Relaxed crystal structures

HfNi2 (Fd-3m), relaxed in r2SCAN:
{"group": "Fd-3m", "origin": 2, "cell": {"a": 6.865}, "sites": [["Hf", "8a", 0.125, 0.125, 0.125], ["Ni", "16d", 0.5, 0.5, 0.5]]}

HfNi2 (Fd-3m), relaxed in PBEsol:
{"group": "Fd-3m", "origin": 2, "cell": {"a": 6.833}, "sites": [["Hf", "8a", 0.125, 0.125, 0.125], ["Ni", "16d", 0.5, 0.5, 0.5]]}

HfGe2 (Cmcm), relaxed in r2SCAN:
{"group": "Cmcm", "cell": {"a": 3.788, "b": 15.046, "c": 3.747}, "sites": [["Hf", "4c", 0, 0.1065, 0.25], ["Ge", "4c", 0, 0.4409, 0.25], ["Ge", "4c", 0, 0.7499, 0.25]]}

HfAu2 (Immm), relaxed in r2SCAN:
{"group": "Immm", "cell": {"a": 3.498, "b": 3.608, "c": 8.722}, "sites": [["Hf", "2a", 0, 0, 0], ["Au", "4i", 0, 0, 0.3325]]}
